Relaxed point defects in Mg3Sn3Ga8Al2P16 (P-42c)

Each is one defect in a periodic cell, named by the atoms that it adds and removes. Nearby atoms may have rearranged, and its site needn't be the most stable one. Unless it was free, the lattice is the bulk crystal's, which may come from another functional.

Ga in place of one Mg atom (Al8Ga33Mg11P64Sn12, charge +1), relaxed in r2SCAN:
128
Lattice="0 11.2084 -11.1916 11.2084 0 -11.1916 -11.2084 0 -11.1916" pbc="T T T"
P -1.378 9.672 -29.387
Ga 2.814 8.416 -27.963
P -1.365 6.99 -26.714
P -4.202 9.805 -26.585
P 1.535 9.831 -26.56
Sn 0.002 8.415 -25.175
Ga -5.599 8.476 -25.189
Ga 5.608 8.487 -25.176
Ga -8.334 11.171 -25.167
Ga 2.886 11.207 -25.178
P -4.221 7.134 -23.801
P -6.997 9.794 -23.774
P -1.539 9.829 -23.801
P 4.201 9.797 -23.776
P 1.384 6.987 -23.652
P -1.382 4.232 -23.647
Al -5.591 11.205 -22.466
Sn -5.603 5.604 -22.382
Sn 5.606 5.604 -22.375
Ga -2.813 8.418 -22.391
Ga 2.79 8.397 -22.371
Ga 8.403 8.424 -22.364
Al 0.003 5.616 -22.309
P -4.218 9.835 -21.116
P 6.979 9.837 -21.121
P -1.325 1.47 -21.024
P -4.06 4.206 -20.958
P 1.408 4.211 -20.993
P -7.149 7 -20.958
P -1.406 7.005 -20.99
P 4.07 6.987 -20.965
P -9.881 9.738 -21.021
P 1.374 9.676 -20.966
Sn 2.8 0.028 -19.583
Ga 0.033 2.875 -19.599
Ga -2.72 5.602 -19.589
Ga 2.731 5.609 -19.579
Ga 0.002 8.321 -19.588
Mg -5.597 8.409 -19.591
Mg 5.597 8.407 -19.587
Sn 2.792 11.206 -19.585
Sn 8.409 11.18 -19.582
P 1.378 1.535 -18.198
P -7.138 4.229 -18.203
P -1.407 4.179 -18.202
P 4.078 4.223 -18.206
P -9.8 7.029 -18.201
P -4.07 6.981 -18.206
P 1.408 7.008 -18.182
P 7.13 6.985 -18.209
P -1.378 9.668 -18.207
P -4.214 1.383 -18.063
P -6.994 9.825 -18.063
P 4.221 9.833 -18.053
Al 0 5.6 -16.875
Mg -0.001 0 -16.781
Ga -2.812 2.791 -16.772
Ga 2.797 2.821 -16.791
Ga 8.385 2.801 -16.784
Sn -5.603 5.605 -16.781
Sn 5.605 5.604 -16.782
Ga -2.789 8.396 -16.798
Ga 2.825 8.406 -16.783
Ga 8.41 8.385 -16.789
Al -5.61 0 -16.706
Al 5.61 0 -16.706
P -9.835 4.209 -15.51
P 1.365 4.217 -15.524
P -1.373 6.999 -15.509
P -7.029 1.402 -15.37
P -1.535 1.376 -15.367
P 4.201 1.402 -15.393
P -4.228 4.066 -15.365
P 6.985 4.072 -15.364
P -6.979 7.14 -15.365
P 4.221 7.131 -15.363
P -4.18 9.805 -15.372
P 1.533 9.83 -15.384
Ga -2.887 0 -13.986
Ga 8.333 0.036 -13.977
Ga -5.607 2.72 -13.984
Ga 5.598 2.729 -13.994
Sn 0 2.791 -13.983
Sn 11.176 2.797 -13.987
Mg -8.408 5.61 -13.996
Mg -2.8 5.598 -13.997
Mg 2.8 5.594 -14
Mg 8.407 5.612 -14.003
Sn 0.034 8.41 -13.986
P -9.74 1.321 -12.556
P -4.2 1.411 -12.584
P 1.538 1.376 -12.61
P 6.999 1.413 -12.582
P -7.002 4.063 -12.61
P 4.222 4.074 -12.606
P -4.204 7.146 -12.612
P -1.469 9.886 -12.557
P -1.383 4.22 -12.461
P 1.383 6.976 -12.455
Al 5.591 0.003 -11.274
Mg 0 -0.001 -11.2
Ga -8.403 2.784 -11.173
Ga -2.79 2.811 -11.18
Ga 2.811 2.788 -11.201
Ga 8.419 2.809 -11.208
Ga 2.79 8.4 -11.209
Ga 0.001 11.207 -11.191
Al -0.002 5.59 -11.118
P -6.978 1.373 -9.93
P 4.217 1.374 -9.924
P -1.374 1.53 -9.776
P -4.071 4.22 -9.773
P 1.406 4.202 -9.798
P -1.407 6.996 -9.802
Sn -2.792 0 -8.393
Mg -5.597 2.802 -8.393
Mg 5.596 2.799 -8.397
Ga -0.002 2.885 -8.397
Ga -2.731 5.598 -8.389
Ga 2.719 5.605 -8.396
Ga -0.032 8.331 -8.406
P 1.378 1.539 -7.018
P -1.407 4.2 -6.991
P -4.221 1.375 -6.862
Al -0.001 5.609 -5.683
Mg 0 0.001 -5.616
Ga 2.789 2.811 -5.607
P -1.533 1.378 -4.191

Sn in place of one Ga atom (Al8Ga31Mg12P64Sn13, charge +1), relaxed in r2SCAN:
128
Lattice="0 11.2084 -11.1916 11.2084 0 -11.1916 -11.2084 0 -11.1916" pbc="T T T"
Sn 2.797 11.205 -30.77
P -1.377 9.668 -29.398
Ga 2.817 8.416 -27.964
Mg 0.002 11.206 -27.987
Al 5.6 11.207 -27.901
P -1.368 6.989 -26.714
P -4.193 9.806 -26.584
P 1.533 9.833 -26.563
Mg -2.789 5.607 -25.189
Sn 0.004 8.413 -25.181
Ga 5.603 8.483 -25.184
Ga 2.887 11.203 -25.181
Ga -5.564 8.512 -25.144
P -4.213 7.128 -23.796
P -7.006 9.8 -23.769
P -1.537 9.828 -23.804
P 4.202 9.796 -23.777
P 1.38 6.986 -23.651
P -1.38 4.222 -23.649
Ga -2.793 2.815 -22.371
Sn -5.605 5.605 -22.372
Ga -8.415 8.398 -22.356
Ga -2.815 8.423 -22.392
Ga 2.796 8.389 -22.384
Ga 8.385 8.413 -22.384
Al 0 5.606 -22.315
P -4.222 9.834 -21.116
P 6.99 9.848 -21.121
P -1.377 1.531 -20.968
P -4.073 4.221 -20.962
P 1.401 4.194 -21.001
P -7.138 6.984 -20.958
P -1.416 7 -21
P 4.075 6.981 -20.971
P -9.834 9.679 -20.963
P 1.377 9.674 -20.978
Sn -2.79 0 -19.58
Ga -0.001 2.881 -19.588
Ga -2.732 5.602 -19.586
Ga 2.749 5.568 -19.627
Ga -0.04 8.347 -19.625
Mg -5.607 8.411 -19.588
Mg 5.638 8.383 -19.632
P 1.337 6.938 -18.261
P 1.376 1.536 -18.21
P -7.132 4.227 -18.206
P -1.422 4.189 -18.189
P 4.073 4.218 -18.204
P -9.795 7.011 -18.179
P -4.078 6.983 -18.209
P 7.143 6.985 -18.211
P -1.387 9.67 -18.21
P -4.217 1.387 -18.056
P -6.985 9.828 -18.051
P 4.293 9.896 -18.13
Al -0.035 5.565 -16.856
Ga -8.414 2.826 -16.797
Ga -2.816 2.792 -16.77
Ga 2.787 2.802 -16.797
Sn -5.606 5.607 -16.779
Sn 5.648 5.563 -16.809
Ga -2.804 8.394 -16.8
Sn 2.809 8.406 -16.77
Ga 8.427 8.392 -16.794
Al -5.572 0.033 -16.688
P -9.838 4.222 -15.526
P 1.369 4.214 -15.526
P -1.372 6.993 -15.53
P -7.003 1.414 -15.391
P -1.529 1.375 -15.374
P 4.2 1.405 -15.393
P -4.223 4.074 -15.366
P 7 4.057 -15.358
P -6.986 7.136 -15.363
P -4.205 9.802 -15.396
P 4.306 7.055 -15.286
P 1.449 9.916 -15.296
Ga -8.295 0.037 -13.952
Ga -2.879 0.01 -13.982
Ga 8.31 0 -13.989
Ga -5.595 2.732 -13.982
Ga 5.603 2.715 -13.989
Sn -11.207 2.802 -13.988
Sn -0.007 2.79 -13.981
Mg -8.412 5.606 -13.998
Mg -2.8 5.604 -13.996
Mg 2.771 5.564 -13.964
Sn -0.042 8.391 -13.945
P -9.674 1.387 -12.6
P -4.199 1.411 -12.58
P 1.541 1.378 -12.614
P 7.006 1.41 -12.583
P -6.986 4.079 -12.612
P 4.233 4.071 -12.607
P -4.222 7.135 -12.615
P -1.554 9.838 -12.595
P -1.381 4.226 -12.458
P 1.386 6.989 -12.452
Al -5.598 0.005 -11.266
Al 5.602 -0.001 -11.28
Mg -0.004 0.004 -11.209
Ga -8.385 2.792 -11.2
Ga -2.791 2.818 -11.177
Ga 2.81 2.796 -11.207
Sn -5.592 5.597 -11.195
Al -0.001 5.602 -11.114
P -6.99 1.369 -9.925
P 4.225 1.383 -9.936
P -1.373 1.531 -9.776
P -4.074 4.22 -9.765
P 1.408 4.206 -9.8
P -1.402 7.008 -9.801
Sn -2.804 0.009 -8.397
Sn 2.767 0.037 -8.431
Mg -5.602 2.789 -8.401
Mg 5.604 2.804 -8.396
Ga -0.006 2.896 -8.401
Ga -2.714 5.599 -8.402
Ga 2.722 5.605 -8.39
Ga 0.005 8.319 -8.391
P 1.378 1.549 -7.016
P -1.409 4.202 -6.987
P -4.223 1.379 -6.856
Al 0.002 5.609 -5.682
Mg -0.041 0.036 -5.635
Ga -2.806 2.785 -5.586
P -1.535 1.377 -4.166
Mg 0.002 -0.001 -0.001

Sn in place of one Al atom (Al7Ga32Mg12P64Sn13, charge +1), relaxed in r2SCAN:
128
Lattice="0 11.2084 -11.1916 11.2084 0 -11.1916 -11.2084 0 -11.1916" pbc="T T T"
P -1.377 9.666 -29.398
Ga 2.813 8.412 -27.965
Mg 0 11.197 -27.988
P -1.37 6.986 -26.716
P -4.203 9.799 -26.589
P 1.532 9.831 -26.561
Sn -0.001 8.408 -25.181
Ga -5.602 8.492 -25.176
Ga 5.602 8.481 -25.182
Ga -2.898 11.199 -25.174
Ga 2.89 11.194 -25.181
P -4.224 7.13 -23.809
P -7.012 9.797 -23.773
P -1.537 9.829 -23.804
P 4.205 9.794 -23.774
P -1.38 4.22 -23.652
P 1.38 6.986 -23.65
Al -5.606 11.207 -22.465
Ga -2.793 2.817 -22.378
Sn -5.605 5.609 -22.379
Ga -8.411 8.396 -22.36
Ga -2.826 8.424 -22.403
Ga 2.793 8.391 -22.378
Ga 8.389 8.414 -22.382
Mg -0.005 11.203 -22.386
Al 0 5.603 -22.32
P -4.225 9.835 -21.116
P 6.983 9.838 -21.117
P -1.385 1.527 -20.971
P -4.076 4.221 -20.967
P 1.408 4.198 -21.006
P -7.138 6.979 -20.956
P -1.409 7.008 -21.007
P 4.074 6.986 -20.967
P -9.838 9.674 -20.964
P 1.383 9.679 -20.97
Ga 0.027 2.854 -19.622
Ga -2.749 5.627 -19.62
Ga 2.748 5.579 -19.619
Mg -5.608 8.409 -19.592
Ga -0.03 8.353 -19.622
Mg 5.606 8.408 -19.592
Sn -8.404 11.194 -19.589
Sn 8.413 11.198 -19.581
P -1.475 4.125 -18.252
P 1.475 7.084 -18.254
P 1.378 1.525 -18.212
P -7.132 4.224 -18.206
P 4.075 4.228 -18.203
P -9.797 7.008 -18.178
P -4.076 6.98 -18.205
P 7.131 6.985 -18.209
P -1.381 9.682 -18.21
P -4.232 1.369 -18.059
P 4.229 9.835 -18.058
P -6.986 9.824 -18.049
Sn 0.001 5.604 -16.856
Ga 2.824 2.772 -16.824
Ga 8.395 2.794 -16.774
Sn -5.613 5.603 -16.779
Sn 5.613 5.606 -16.78
Ga -2.826 8.434 -16.823
Ga 8.419 8.389 -16.797
Al -5.605 -0.001 -16.704
Al 5.603 0 -16.716
Ga -2.854 2.753 -16.749
Ga 2.852 8.452 -16.746
P -9.839 4.221 -15.525
P -7.007 1.41 -15.397
P -1.533 1.362 -15.368
P 4.208 1.395 -15.389
P -4.229 4.07 -15.363
P 1.453 4.138 -15.435
P 6.985 4.07 -15.364
P -6.986 7.135 -15.363
P -1.452 7.068 -15.437
P 4.229 7.136 -15.362
P -4.21 9.811 -15.391
P 1.53 9.847 -15.369
Ga -8.313 0.008 -13.984
Ga 8.319 0.011 -13.99
Ga -5.608 2.715 -13.983
Ga 5.606 2.725 -13.99
Mg -8.415 5.602 -13.997
Mg -2.833 5.575 -13.954
Mg 2.832 5.632 -13.953
Mg 8.414 5.604 -13.999
Sn -0.023 2.746 -13.937
Sn 0.023 8.457 -13.941
P -9.673 1.378 -12.613
P -4.2 1.408 -12.58
P 1.553 1.36 -12.593
P 7.006 1.413 -12.584
P -6.984 4.078 -12.615
P 4.229 4.07 -12.603
P -4.23 7.137 -12.605
P -1.551 9.845 -12.594
P -1.38 4.218 -12.447
P 1.378 6.988 -12.447
Al 5.605 0.001 -11.276
Mg -11.204 0.004 -11.195
Ga -8.384 2.783 -11.212
Ga -2.801 2.809 -11.167
Ga 2.818 2.793 -11.191
Sn -5.602 5.598 -11.186
Al -0.001 5.604 -11.105
P -6.988 1.371 -9.925
P 4.225 1.371 -9.925
P -1.373 1.532 -9.773
P -4.073 4.225 -9.764
P 1.405 4.202 -9.798
P -1.408 7.004 -9.798
Sn -2.807 0.011 -8.399
Sn 2.795 0.007 -8.389
Mg -5.604 2.796 -8.4
Mg 5.601 2.801 -8.398
Ga -0.003 2.891 -8.391
Ga -2.723 5.603 -8.391
Ga 2.72 5.602 -8.389
Ga 0.002 8.314 -8.391
P 1.377 1.54 -7.017
P -1.412 4.2 -6.988
P -4.224 1.383 -6.859
Al -0.001 5.604 -5.682
Mg -0.002 0.013 -5.606
Ga 2.788 2.817 -5.607
P -1.533 1.376 -4.178
Sn 0.001 2.797 -2.799

Mg in place of one Ga atom (Al8Ga31Mg13P64Sn12, charge -1), relaxed in r2SCAN:
128
Lattice="0 11.2084 -11.1916 11.2084 0 -11.1916 -11.2084 0 -11.1916" pbc="T T T"
P -1.38 9.673 -29.399
Ga 2.816 8.414 -27.965
P -1.372 6.988 -26.716
P -4.207 9.809 -26.587
P 1.53 9.831 -26.56
Sn -0.003 8.409 -25.175
Ga -5.587 8.462 -25.171
Ga 5.606 8.483 -25.179
Ga -2.891 11.205 -25.184
Ga 8.321 11.205 -25.179
P -4.202 7.136 -23.789
P -6.998 9.799 -23.776
P -1.536 9.835 -23.797
P 4.198 9.794 -23.775
P -1.384 4.213 -23.657
P 1.382 6.984 -23.649
Al -5.605 11.206 -22.466
Ga -2.798 2.811 -22.372
Sn 5.597 5.609 -22.369
Ga -2.815 8.415 -22.39
Ga 2.789 8.392 -22.356
Ga 8.38 8.421 -22.384
Mg 0.01 11.206 -22.383
Al -0.005 5.595 -22.316
P -4.216 9.842 -21.118
P 6.977 9.835 -21.119
P -1.383 1.522 -20.968
P -4.082 4.22 -20.965
P 1.396 4.174 -21.013
P -7.135 6.984 -20.963
P -1.426 6.998 -21.018
P -9.831 9.675 -20.966
P 1.378 9.678 -20.954
P 4.06 6.974 -20.948
Sn 2.796 0.002 -19.587
Mg 5.603 2.807 -19.58
Ga -0.009 2.879 -19.588
Ga -2.73 5.602 -19.593
Ga 2.684 5.574 -19.6
Ga -0.014 8.282 -19.611
Mg -5.603 8.413 -19.596
Mg 5.596 8.421 -19.582
Sn -2.787 11.202 -19.577
P 1.329 6.925 -18.261
P 1.378 1.535 -18.206
P -7.134 4.224 -18.205
P -1.435 4.181 -18.186
P 4.078 4.235 -18.202
P -9.799 7.007 -18.182
P -4.077 6.987 -18.209
P 7.126 6.98 -18.2
P -1.364 9.662 -18.215
P -6.986 9.83 -18.053
P 4.288 9.899 -18.096
P -4.209 1.403 -18.048
Al -0.026 5.59 -16.906
Mg -0.004 0.002 -16.794
Ga -2.813 2.795 -16.775
Ga 2.79 2.829 -16.801
Ga 8.402 2.781 -16.767
Sn -5.599 5.6 -16.782
Ga -2.777 8.39 -16.798
Mg 2.786 8.391 -16.813
Ga 8.408 8.397 -16.796
Mg 0.013 11.2 -16.78
Al -5.597 0.02 -16.73
Al 5.607 0.003 -16.711
Sn 5.607 5.604 -16.743
P -9.839 4.216 -15.523
P 1.363 4.232 -15.531
P -1.36 6.992 -15.52
P -7.008 1.403 -15.384
P -1.533 1.379 -15.365
P 4.199 1.406 -15.397
P -4.217 4.073 -15.357
P 7.002 4.05 -15.368
P -6.984 7.132 -15.364
P -4.203 9.799 -15.398
P 4.284 7.102 -15.306
P 1.495 9.888 -15.301
Ga -8.343 0.006 -13.968
Ga 2.887 0.001 -13.987
Ga -5.608 2.722 -13.989
Ga 5.605 2.724 -13.992
Sn 0.003 2.803 -13.993
Mg -8.412 5.597 -13.993
Mg -2.788 5.615 -13.998
Mg 2.809 5.616 -14.002
Mg 8.406 5.6 -13.999
Sn 0 8.446 -13.98
P -9.667 1.39 -12.587
P -4.199 1.412 -12.582
P 1.534 1.383 -12.612
P 7.005 1.407 -12.587
P -6.982 4.076 -12.605
P 4.219 4.078 -12.619
P -4.225 7.128 -12.607
P -1.558 9.825 -12.593
P -1.378 4.224 -12.456
P 1.375 6.991 -12.461
Al 5.601 0.002 -11.276
Ga -8.395 2.792 -11.199
Ga -2.791 2.816 -11.177
Ga 2.819 2.799 -11.212
Sn 5.604 5.606 -11.199
Ga 2.797 8.394 -11.189
Mg -0.004 11.204 -11.203
Al 0.001 5.614 -11.118
P -6.98 1.378 -9.924
P 4.216 1.388 -9.95
P -1.373 1.533 -9.773
P -4.071 4.225 -9.767
P 1.403 4.205 -9.807
P -1.414 7.003 -9.797
Sn 2.831 0.002 -8.393
Sn 8.397 0 -8.388
Mg 5.598 2.792 -8.403
Ga 0.009 2.884 -8.391
Ga -2.728 5.607 -8.382
Ga 2.724 5.602 -8.398
Ga -0.004 8.321 -8.396
P 1.383 1.53 -7.023
P -1.409 4.193 -6.99
P -4.217 1.378 -6.863
Al -0.003 5.599 -5.68
Ga 2.79 2.804 -5.604
P -1.531 1.365 -4.181
Sn 0.002 2.78 -2.795

Al in place of one Sn atom (Al9Ga32Mg12P64Sn11, charge -1), relaxed in r2SCAN:
128
Lattice="0 11.2084 -11.1916 11.2084 0 -11.1916 -11.2084 0 -11.1916" pbc="T T T"
P -1.374 9.669 -29.395
Al 5.571 11.19 -27.934
P -1.37 6.99 -26.713
P -4.203 9.8 -26.581
P 1.532 9.836 -26.569
Sn 0.011 8.419 -25.184
Ga -5.613 8.492 -25.17
Ga 5.601 8.484 -25.191
Ga 8.317 11.205 -25.183
P -4.223 7.133 -23.804
P -7.009 9.803 -23.765
P -1.539 9.827 -23.804
P 4.203 9.801 -23.776
P -1.377 4.223 -23.651
P 1.378 6.985 -23.648
Ga -2.784 2.813 -22.365
Sn -5.61 5.616 -22.368
Ga -2.821 8.422 -22.387
Ga 2.795 8.392 -22.373
Ga 8.394 8.416 -22.394
Mg -11.172 11.178 -22.352
Al 0.008 5.595 -22.301
Ga -8.447 8.437 -22.332
P -4.228 9.837 -21.116
P 6.988 9.839 -21.117
P -1.369 1.53 -20.966
P -4.071 4.226 -20.964
P 1.408 4.192 -20.987
P -7.14 6.996 -20.957
P -1.405 7.002 -20.994
P 4.073 6.985 -20.961
P 1.375 9.678 -20.966
P -9.763 9.744 -20.879
Sn -2.786 0.001 -19.581
Ga 0.033 2.852 -19.557
Ga -2.721 5.601 -19.581
Ga 2.721 5.596 -19.587
Ga -0.001 8.318 -19.585
Mg 5.607 8.41 -19.592
Mg -5.649 8.459 -19.559
Al -8.411 11.206 -19.59
P 1.457 1.462 -18.296
P -7.131 4.228 -18.207
P -1.404 4.193 -18.181
P 4.072 4.216 -18.21
P -9.798 7.016 -18.181
P -4.084 6.994 -18.22
P 1.411 7.009 -18.18
P 7.131 6.981 -18.206
P -1.378 9.673 -18.207
P -4.222 1.38 -18.053
P 4.224 9.829 -18.05
P -7.065 9.925 -18.117
Al 0.001 5.598 -16.87
Mg 0.039 0.028 -16.839
Ga -2.812 2.793 -16.772
Ga 2.763 2.77 -16.839
Ga 8.391 2.788 -16.775
Sn -5.603 5.615 -16.781
Sn 5.595 5.596 -16.789
Ga -2.796 8.392 -16.799
Ga 2.816 8.413 -16.769
Ga 8.42 8.396 -16.801
Ga -8.368 8.459 -16.82
Al -5.6 0.001 -16.706
P -9.84 4.223 -15.522
P 1.38 4.209 -15.534
P -1.371 6.987 -15.523
P -7.004 1.408 -15.393
P -1.523 1.366 -15.379
P 4.203 1.407 -15.4
P -4.226 4.073 -15.364
P 6.986 4.074 -15.365
P -6.998 7.148 -15.378
P 4.226 7.134 -15.362
P -4.211 9.807 -15.405
P 1.53 9.833 -15.369
Ga -8.32 -0.001 -13.981
Ga -2.888 0.006 -13.988
Ga 2.889 0 -14
Ga -5.605 2.726 -13.978
Ga 5.599 2.72 -13.995
Sn -11.199 2.787 -13.978
Sn -0.001 2.797 -13.995
Mg -8.406 5.606 -13.996
Mg -2.797 5.604 -13.996
Mg 2.791 5.602 -13.996
Mg 8.413 5.607 -13.996
Sn 0 8.409 -13.981
P -9.668 1.374 -12.601
P -4.203 1.407 -12.576
P 1.538 1.378 -12.614
P 7.011 1.415 -12.586
P -6.993 4.072 -12.601
P 4.228 4.081 -12.61
P -4.226 7.132 -12.616
P -1.534 9.836 -12.605
P -1.379 4.222 -12.458
P 1.388 6.995 -12.451
Al 5.609 0.002 -11.277
Al -5.635 0.025 -11.242
Mg -0.001 0.001 -11.204
Ga -8.362 2.752 -11.159
Ga -2.797 2.816 -11.176
Ga 2.814 2.795 -11.206
Sn -5.602 5.598 -11.187
Al 0.001 5.612 -11.12
P -7.059 1.285 -9.859
P 4.222 1.374 -9.928
P -1.375 1.53 -9.775
P -4.081 4.215 -9.758
P 1.404 4.205 -9.8
P -1.399 7.013 -9.798
Sn -2.806 0.002 -8.39
Sn 2.797 0 -8.391
Mg -5.646 2.754 -8.424
Mg 5.607 2.802 -8.398
Ga -0.004 2.891 -8.395
Ga -2.722 5.607 -8.399
Ga 2.721 5.614 -8.392
Ga 0.033 8.354 -8.417
P 1.378 1.54 -7.016
P -1.411 4.204 -6.986
P -4.226 1.382 -6.86
Al 0.006 5.613 -5.685
Mg -0.002 0.002 -5.601
Ga 2.793 2.821 -5.604
P -1.532 1.378 -4.173

Ga in place of one Sn atom (Al8Ga33Mg12P64Sn11, charge -1), relaxed in r2SCAN:
128
Lattice="0 11.2084 -11.1916 11.2084 0 -11.1916 -11.2084 0 -11.1916" pbc="T T T"
P -1.377 9.673 -29.398
Ga 2.821 8.411 -27.957
Al 5.609 11.206 -27.898
P -1.368 6.992 -26.714
P -4.2 9.807 -26.586
P 1.532 9.834 -26.561
Sn 0.011 8.405 -25.17
Ga -5.604 8.488 -25.184
Ga 2.895 11.197 -25.17
Ga 8.321 11.2 -25.179
Ga 5.633 8.448 -25.141
P -4.221 7.135 -23.804
P -7.007 9.8 -23.775
P -1.535 9.833 -23.805
P 4.207 9.789 -23.77
P -1.38 4.222 -23.651
P 1.39 6.983 -23.646
Al 5.604 11.202 -22.464
Ga -2.79 2.813 -22.37
Sn -5.603 5.606 -22.377
Ga 5.603 5.605 -22.382
Ga -2.812 8.423 -22.391
Al 0.009 5.603 -22.309
Ga 2.838 8.352 -22.341
P -4.222 9.839 -21.117
P 6.986 9.833 -21.119
P -1.374 1.53 -20.963
P -4.073 4.222 -20.959
P 1.413 4.205 -20.994
P 4.15 6.901 -21.034
P -7.138 6.986 -20.959
P -1.403 7.004 -20.992
P -9.836 9.678 -20.961
P 1.388 9.668 -20.973
Ga 0.008 2.895 -19.592
Ga -2.72 5.603 -19.583
Ga 2.761 5.628 -19.624
Ga 0.011 8.321 -19.587
Mg -5.604 8.415 -19.588
Mg 5.579 8.373 -19.628
Sn 2.795 11.201 -19.581
Sn 8.405 11.203 -19.588
P 1.379 1.537 -18.209
P -7.132 4.227 -18.205
P -1.407 4.198 -18.178
P 4.075 4.225 -18.21
P -9.801 7.012 -18.178
P -4.077 6.984 -18.208
P 1.425 7.006 -18.189
P 7.133 6.987 -18.213
P -1.376 9.671 -18.209
P 4.232 9.822 -18.058
P -4.22 1.379 -18.05
P -6.988 9.83 -18.049
Al 0.006 5.609 -16.877
Mg 0.001 0.003 -16.794
Ga -2.821 2.798 -16.766
Ga 2.795 2.819 -16.802
Ga 8.391 2.791 -16.776
Sn -5.604 5.606 -16.77
Sn 5.605 5.606 -16.792
Ga -2.789 8.391 -16.794
Ga 2.817 8.417 -16.776
Ga 8.415 8.39 -16.802
Al -5.609 0.005 -16.707
P -9.833 4.23 -15.52
P 1.367 4.218 -15.523
P -1.375 6.978 -15.518
P -7.006 1.416 -15.387
P -1.531 1.378 -15.368
P 4.2 1.401 -15.393
P -4.226 4.071 -15.355
P 6.983 4.073 -15.364
P -6.985 7.135 -15.354
P 4.224 7.134 -15.364
P -4.205 9.792 -15.388
P 1.532 9.835 -15.368
Ga -8.323 0.009 -13.986
Ga -2.894 0.012 -13.98
Ga 5.603 2.72 -13.99
Sn -0.009 2.804 -13.976
Mg -8.375 5.576 -13.959
Mg -2.836 5.63 -13.96
Mg 2.795 5.603 -13.997
Mg 8.413 5.606 -13.999
Sn -0.005 8.411 -13.988
Ga -5.632 2.758 -13.95
P -9.662 1.391 -12.601
P -4.204 1.419 -12.579
P 1.535 1.375 -12.612
P 7.009 1.409 -12.583
P 4.223 4.076 -12.609
P -1.546 9.818 -12.602
P -6.906 4.149 -12.536
P -1.389 4.226 -12.453
P 1.381 6.987 -12.458
P -4.302 7.058 -12.537
Al -5.604 0.009 -11.273
Mg 0 0 -11.19
Ga -8.351 2.835 -11.226
Ga 2.811 2.788 -11.2
Ga -2.858 8.376 -11.227
Ga 2.79 8.397 -11.178
Ga -2.84 2.859 -11.148
Al -0.008 5.606 -11.117
P -6.987 1.377 -9.926
P 4.22 1.372 -9.925
P -1.39 1.542 -9.783
P 1.402 4.204 -9.799
P -4.153 4.309 -9.842
P -1.415 7.002 -9.803
Sn -8.405 0.004 -8.396
Sn -2.796 0.008 -8.389
Mg -5.581 2.839 -8.435
Mg 5.603 2.796 -8.394
Ga -0.012 2.887 -8.395
Ga -2.762 5.581 -8.432
Ga 2.719 5.605 -8.39
Ga -0.01 8.312 -8.401
P 1.375 1.537 -7.018
P -1.424 4.204 -6.997
P -4.234 1.388 -6.868
Al -0.007 5.601 -5.685
Mg -0.001 0.001 -5.602
Ga 2.788 2.816 -5.604
P -1.533 1.375 -4.175
Sn 0.006 2.796 -2.796
Mg 0 0 -0.013
